Relaxed surfaces of MoSn3Zn4In8P16 (P-4m2)

Miller indices refer to the conventional cell with roughly a = 8.1 Å, c = 11.6 Å. A slab's termination, or an adsorbate's site, needn't be the most stable one. Unless it was free, the lattice is the bulk crystal's, which may come from another functional.

A (100) slab (16 In, 2 Mo, 32 P, 6 Sn and 8 Zn atoms, net moment 2 μB), relaxed in r2SCAN with the first 27 atoms held:
64
Lattice="8.1456 0 0 0 11.5241 0 0 0 30.9454" pbc="T T F"
Zn 0 0.014 13.389
Sn 4.073 0 13.389
P 2.111 4.374 13.389
P 6.035 4.374 13.389
Sn 0 5.765 13.389
Zn 4.073 5.762 13.389
P 1.951 10.162 13.389
P 6.194 10.162 13.389
P 0 1.286 15.448
In 2.022 2.857 15.436
In 6.124 2.857 15.436
P 4.073 7.15 15.351
In 2.026 8.667 15.44
In 6.119 8.667 15.44
P 4.073 1.362 15.511
P 0 7.135 15.51
Mo 0 0 17.462
P 1.952 4.389 17.462
P 6.193 4.389 17.462
Zn 0 5.762 17.462
Sn 4.073 5.759 17.462
P 2.014 10.238 17.462
P 6.131 10.238 17.462
Zn 4.073 11.51 17.462
P 4.073 1.362 19.413
P 0 7.135 19.414
P 0 1.286 19.476
P 4.073 1.051 7.007
P 0 1.217 7.462
In 2.217 2.428 7.825
In 5.929 2.428 7.825
Sn 4.073 6.137 8.927
Zn 4.073 0.033 9.18
P 2.068 4.434 9.289
P 6.078 4.434 9.289
Mo 0 11.454 9.342
P 1.952 10.337 9.457
P 6.194 10.337 9.457
Zn 0 5.36 9.694
P 4.073 1.337 11.238
P 0 1.302 11.35
P 0 7.121 11.253
In 2.031 2.862 11.352
In 6.114 2.862 11.352
P 4.073 7.066 11.377
In 2.074 8.614 11.366
In 6.071 8.614 11.366
In 2.054 8.617 19.462
In 6.091 8.617 19.462
In 2.052 2.931 19.589
In 6.094 2.931 19.589
P 4.073 7.071 19.634
Zn 0 11.151 21.096
Sn 4.073 0.057 21.543
Sn 0 5.58 21.533
P 2.001 10.111 21.614
P 6.145 10.111 21.614
P 2.103 4.216 21.724
P 6.043 4.216 21.724
Zn 4.073 5.597 21.691
In 2.106 8.094 23.15
In 6.04 8.094 23.15
P 0 6.891 23.719
P 4.073 6.798 23.805

A (112) slab (24 In, 3 Mo, 48 P, 9 Sn and 12 Zn atoms, net moment 2 μB), relaxed in r2SCAN:
96
Lattice="11.5197 0 0 0 16.2944 0 0 0 26.981" pbc="T T F"
P 10.203 4.012 7.127
P 10.174 12.142 7.055
P 10.334 0.046 7.162
P 10.096 8.275 7.683
In 9.1 14.252 7.728
Sn 9.03 1.963 7.821
Zn 8.961 10.432 7.935
In 9.032 6.005 8.017
Sn 5.316 8.13 8.945
P 1.575 1.96 9.089
P 1.554 14.37 9.099
In 11.502 12.384 9.235
Zn 0.184 0.046 9.287
P 7.113 10.065 9.287
P 7.05 1.928 9.36
In 0.096 3.935 9.375
P 7.169 14.348 9.417
Mo 11.48 8.149 9.463
P 7.124 6.292 9.572
P 1.144 10.057 9.588
P 1.196 6.287 9.697
In 5.975 12.182 9.832
In 5.998 4.134 9.939
Zn 5.939 16.241 9.917
In 2.676 2.044 11.308
P 4.256 8.039 11.338
Sn 2.687 14.283 11.297
P 10.143 16.29 11.27
P 4.238 0.004 11.445
P 9.977 4.172 11.406
P 9.999 8.044 11.398
In 8.603 10.164 11.421
In 8.63 2.02 11.513
Zn 8.58 6.127 11.519
Zn 2.807 6.196 11.507
In 2.808 10.078 11.534
P 10.133 12.222 11.475
Sn 8.666 14.257 11.538
P 4.167 4.165 11.647
P 4.2 12.235 11.563
P 7.091 5.99 13.428
P 1.424 6.092 13.44
In 5.672 8.14 13.411
P 1.303 14.176 13.418
In 11.439 0.016 13.479
P 1.424 2.064 13.541
Mo 5.671 4.078 13.49
Sn 11.426 4.078 13.49
In 11.439 8.14 13.502
P 7.072 10.28 13.475
Zn 5.651 12.225 13.49
Zn 11.441 12.225 13.49
P 7.072 14.171 13.506
In 5.672 0.017 13.57
P 7.091 2.166 13.553
P 1.303 10.275 13.563
P 4.167 3.991 15.334
Sn 8.666 10.194 15.443
P 4.2 12.216 15.418
In 2.808 14.373 15.447
Zn 2.807 1.96 15.474
Zn 8.58 2.03 15.462
In 8.63 6.136 15.468
P 4.238 8.153 15.536
P 10.133 12.229 15.506
P 4.256 0.117 15.643
P 9.999 0.112 15.583
P 9.977 3.985 15.575
In 8.603 14.286 15.56
In 2.676 6.112 15.673
P 10.143 8.161 15.711
Sn 2.687 10.167 15.684
In 5.998 4.022 17.042
Zn 5.939 8.21 17.064
In 5.975 12.269 17.149
P 1.196 1.87 17.284
P 7.124 1.865 17.409
P 1.144 14.393 17.393
Mo 11.48 0.007 17.518
In 0.096 4.222 17.606
P 7.05 6.228 17.621
P 7.169 10.103 17.564
Zn 0.184 8.11 17.694
In 11.502 12.067 17.746
P 7.113 14.386 17.694
P 1.575 6.197 17.892
P 1.554 10.081 17.882
Sn 5.316 0.026 18.036
In 9.032 2.151 18.964
Zn 8.961 14.019 19.046
Sn 9.03 6.193 19.16
In 9.1 10.199 19.253
P 10.096 16.176 19.298
P 10.334 8.111 19.819
P 10.203 4.145 19.854
P 10.174 12.309 19.926

A (100) slab (16 In, 2 Mo, 32 P, 6 Sn and 8 Zn atoms, net moment 4 μB), relaxed in r2SCAN with the first 32 atoms held:
64
Lattice="8.1456 0 0 0 11.5241 0 0 0 28.9095" pbc="T T F"
P 0 1.286 11.415
P 4.073 1.362 11.352
In 2.022 2.857 11.427
In 6.124 2.857 11.427
P 0 7.135 11.353
In 2.026 8.667 11.423
In 6.119 8.667 11.423
P 4.073 7.15 11.512
Zn 0 0.014 13.474
Sn 4.073 0 13.474
P 2.111 4.374 13.474
P 6.035 4.374 13.474
Sn 0 5.765 13.474
Zn 4.073 5.762 13.474
P 1.951 10.162 13.474
P 6.194 10.162 13.474
P 4.073 7.15 15.436
P 0 1.286 15.532
In 2.022 2.857 15.52
In 6.124 2.857 15.52
In 2.026 8.667 15.525
In 6.119 8.667 15.525
P 4.073 1.362 15.595
P 0 7.135 15.594
Mo 0 0 17.547
P 1.952 4.389 17.547
P 6.193 4.389 17.547
Zn 0 5.762 17.547
Sn 4.073 5.759 17.547
P 2.014 10.238 17.547
P 6.131 10.238 17.547
Zn 4.073 11.51 17.547
P 4.073 1.088 7.128
P 0 6.928 7.136
P 4.073 7.024 7.2
P 0 1.156 7.416
In 2.153 2.442 7.834
In 5.992 2.442 7.834
In 1.955 8.281 7.777
In 6.191 8.281 7.777
Zn 4.073 0.032 9.3
Zn 0 5.852 9.275
P 1.934 4.407 9.386
P 6.211 4.407 9.386
Sn 4.073 5.756 9.375
P 2.032 10.236 9.372
P 6.113 10.236 9.372
Mo 0 11.495 9.421
P 0 1.324 19.504
P 4.073 1.413 19.483
P 0 7.199 19.479
P 4.073 7.172 19.637
In 2.019 2.902 19.653
In 6.127 2.902 19.653
In 2.04 8.715 19.656
In 6.105 8.715 19.656
Zn 0 11.144 21.136
Sn 0 5.384 21.187
Zn 4.073 5.376 21.157
Sn 4.073 11.148 21.217
P 2.1 4.257 21.84
P 6.046 4.257 21.84
P 1.966 10.038 21.865
P 6.18 10.038 21.865

A (101) slab (16 In, 2 Mo, 32 P, 6 Sn and 8 Zn atoms, net moment 4 μB), relaxed in r2SCAN with the first 32 atoms held:
64
Lattice="8.1456 0 0 0 14.1123 0 0 0 25.523" pbc="T T F"
P 4.073 2.355 10.633
P 0 9.298 10.617
P 4.073 9.396 10.609
P 0 2.251 10.753
P 1.951 5.948 10.769
P 6.194 5.948 10.769
P 1.952 12.995 10.763
P 6.193 12.995 10.763
In 2.022 10.574 11.533
In 6.124 10.574 11.533
Zn 0 0.004 11.555
Sn 4.073 0.001 11.554
In 2.026 3.543 11.581
In 6.119 3.543 11.581
Zn 0 7.071 11.563
Sn 4.073 7.06 11.555
P 0 14.11 13.942
P 0 6.922 13.979
P 2.014 3.659 14.139
P 6.131 3.659 14.139
P 4.073 6.947 14.074
P 2.111 10.632 14.08
P 6.035 10.632 14.08
P 4.073 14.031 14.08
In 2.026 1.209 14.883
In 6.119 1.209 14.883
Mo 0 4.709 14.881
Zn 4.073 4.697 14.873
In 2.022 8.212 14.875
In 6.124 8.212 14.875
Sn 0 11.767 14.883
Zn 4.073 11.765 14.881
P 4.073 11.615 7.02
P 0 4.66 7.071
P 2.121 1.196 7.658
P 6.024 1.196 7.658
P 4.073 4.682 7.688
P 1.964 8.415 7.708
P 6.182 8.415 7.708
P 0 11.581 7.665
Sn 0 2.443 8.214
Zn 4.073 2.411 8.183
In 1.908 5.898 8.166
In 6.238 5.898 8.166
Mo 0 9.399 8.197
Zn 4.073 9.603 8.169
In 2.219 12.776 8.163
In 5.927 12.776 8.163
P 4.073 4.514 17.277
P 0 4.574 17.264
P 4.073 11.567 17.332
P 2.071 1.303 17.511
P 6.074 1.303 17.511
P 2.081 8.34 17.485
P 6.065 8.34 17.485
P 0 11.623 17.486
Zn 0 2.277 17.67
Zn 0 9.264 17.73
In 2.06 5.864 17.817
In 6.085 5.864 17.817
In 2.093 12.979 17.76
In 6.053 12.979 17.76
Sn 4.073 2.421 18.829
Sn 4.073 9.398 18.835

A (111) slab (16 In, 2 Mo, 32 P, 6 Sn and 8 Zn atoms), relaxed in r2SCAN with the first 28 atoms held:
64
Lattice="11.5197 0 0 5.7598 12.8833 0 0 0 27.4879" pbc="T T F"
P 13.02 5.844 11.901
P 7.184 5.946 11.867
P 10.132 12.266 11.883
P 15.899 12.277 11.896
In 8.622 10.29 12.442
In 14.417 10.287 12.448
In 5.763 3.898 12.451
In 11.516 3.882 12.482
P 4.336 8.247 13.017
P 1.38 1.849 13.123
P 7.147 1.866 13.124
P 10.02 8.281 13.118
Zn 5.76 0.004 13.744
Zn 11.52 0.004 13.744
Zn 8.64 6.433 13.738
Zn 14.4 6.458 13.75
P 4.26 4.611 14.369
P 7.14 11.042 14.365
P 12.907 11.026 14.364
P 10.095 4.644 14.471
In 2.862 2.601 15.046
In 8.657 2.604 15.04
In 5.756 9.009 15.005
In 11.523 8.993 15.037
P 4.373 0.625 15.605
P 10.139 0.615 15.592
P 12.944 6.945 15.621
P 7.26 7.047 15.587
P 16.169 10.648 7.703
In 14.551 12.296 8.194
P 1.655 0.647 9.06
Zn 14.92 9.27 9.122
P 7.159 0.928 9.153
P 4.487 7.199 9.514
Zn 11.572 2.09 9.665
In 5.853 11.646 9.832
P 4.587 3.028 10.281
In 11.924 11.753 10.256
P 9.962 3.437 10.442
In 3.31 5.124 10.418
P 12.992 9.51 10.418
P 7.063 9.518 10.603
Sn 11.207 7.509 10.868
Sn 2.912 1.348 11.15
Sn 8.722 1.396 11.216
Mo 5.885 7.682 11.207
Mo 11.643 5.161 16.287
Sn 14.587 11.503 16.263
Sn 8.42 11.655 16.383
Sn 5.444 5.373 16.623
P 12.602 3.201 16.794
P 7.243 3.407 17.064
P 10.008 9.734 17.056
In 6.211 1.164 17.249
In 9.098 7.382 17.16
P 4.956 10.061 17.297
In 11.212 0.994 17.89
P 10.378 5.503 18.137
Zn 11.658 10.781 18.079
P 6.468 11.428 18.112
P 13.298 12.215 18.408
Zn 9.121 3.466 18.471
P 10.28 2.11 19.894
In 7.956 1.159 20.568
